Relaxed point defects in GaTeCl (Pnnm)

Each is one defect in a periodic cell, named by the atoms that it adds and removes. Nearby atoms may have rearranged, and its site needn't be the most stable one. Unless it was free, the lattice is the bulk crystal's, which may come from another functional.

Zn in place of one Ga atom (Cl16Ga15Te16Zn, charge -1), relaxed in r2SCAN+rVV10:
48
Lattice="-5.847 0 8.1718 -5.847 0 -8.1718 0 -14.3997 0" pbc="T T T"
Ga -5.937 -11.731 -6.164
Te -7.251 -9.447 -6.125
Te -4.447 -5.007 -6.136
Ga -5.753 -2.724 -6.125
Te -4.351 -12.147 -4.087
Ga -2.994 -9.887 -4.109
Cl -4.411 -8.207 -4.09
Cl -7.22 -6.128 -4.092
Ga -8.684 -4.505 -4.085
Te -7.367 -2.228 -4.089
Cl -7.348 -13.399 -2.062
Cl -1.54 -13.383 -2.093
Ga -5.976 -11.678 -2.051
Te -4.446 -4.981 -2.051
Te -7.27 -9.436 -2.026
Ga -5.764 -2.706 -2.042
Cl -10.149 -1.084 -2.049
Cl -4.306 -1.076 -2.021
Te -10.186 -12.166 -0.001
Te -4.356 -12.148 0
Ga -3.005 -9.892 0.003
Zn -8.951 -9.838 0.001
Cl -4.425 -8.217 0.004
Cl -10.359 -8.129 -0.002
Cl -7.213 -6.135 -0.003
Cl -1.393 -6.119 -0.003
Ga -8.686 -4.523 -0.005
Ga -2.844 -4.488 -0.005
Te -7.379 -2.233 -0.002
Te -1.507 -2.223 -0.002
Cl -7.348 -13.401 2.036
Ga -5.978 -11.677 2.049
Te -7.274 -9.436 2.032
Te -4.446 -4.98 2.039
Ga -5.764 -2.705 2.039
Cl -4.306 -1.076 2.044
Cl -1.541 -13.385 2.069
Cl -10.152 -1.087 2.073
Te -4.353 -12.143 4.086
Ga -2.993 -9.886 4.116
Cl -4.41 -8.207 4.091
Cl -7.221 -6.129 4.087
Ga -8.685 -4.505 4.075
Te -7.366 -2.228 4.086
Te -7.252 -9.446 6.132
Te -4.447 -5.005 6.122
Ga -5.751 -2.721 6.123
Ga -5.938 -11.729 6.163

Zn in place of one Ga atom (Cl16Ga15Te16Zn, atomic moments summing to 0.7 μB), loosely relaxed in r2SCAN+rVV10:
48
Lattice="-5.847 0 8.1718 -5.847 0 -8.1718 0 -14.3997 0" pbc="T T T"
Ga -5.903 -11.709 -6.169
Te -7.221 -9.421 -6.135
Te -4.454 -4.993 -6.131
Ga -5.762 -2.709 -6.128
Te -4.304 -12.161 -4.101
Ga -2.989 -9.88 -4.108
Cl -7.243 -6.174 -4.08
Ga -8.691 -4.528 -4.089
Te -7.378 -2.245 -4.089
Cl -4.482 -8.264 -4.038
Cl -1.528 -13.353 -2.093
Cl -7.354 -13.347 -2.082
Ga -5.914 -11.698 -2.052
Cl -10.162 -1.074 -2.055
Te -7.257 -9.444 -2.009
Te -4.452 -4.978 -2.046
Ga -5.766 -2.701 -2.042
Cl -4.325 -1.056 -2.025
Te -10.141 -12.178 -0.025
Te -4.318 -12.166 0.006
Ga -2.993 -9.894 -0.005
Cl -4.454 -8.256 -0.016
Cl -10.404 -8.177 0.024
Cl -7.247 -6.168 -0.004
Cl -1.412 -6.146 -0.002
Ga -8.693 -4.526 -0.005
Ga -2.846 -4.496 -0.003
Te -7.384 -2.24 -0.002
Te -1.519 -2.225 -0.001
Zn -8.968 -9.837 0.077
Cl -7.354 -13.34 2.046
Cl -1.514 -13.347 2.041
Ga -5.946 -11.659 2.039
Te -7.224 -9.383 2.038
Te -4.455 -4.985 2.036
Ga -5.766 -2.703 2.04
Cl -4.325 -1.058 2.045
Cl -10.168 -1.063 2.064
Te -4.314 -12.154 4.078
Ga -2.987 -9.881 4.095
Cl -4.43 -8.231 4.079
Cl -7.252 -6.167 4.09
Ga -8.69 -4.515 4.082
Te -7.377 -2.236 4.083
Ga -5.924 -11.713 6.144
Te -7.229 -9.423 6.126
Te -4.457 -4.999 6.125
Ga -5.765 -2.711 6.124
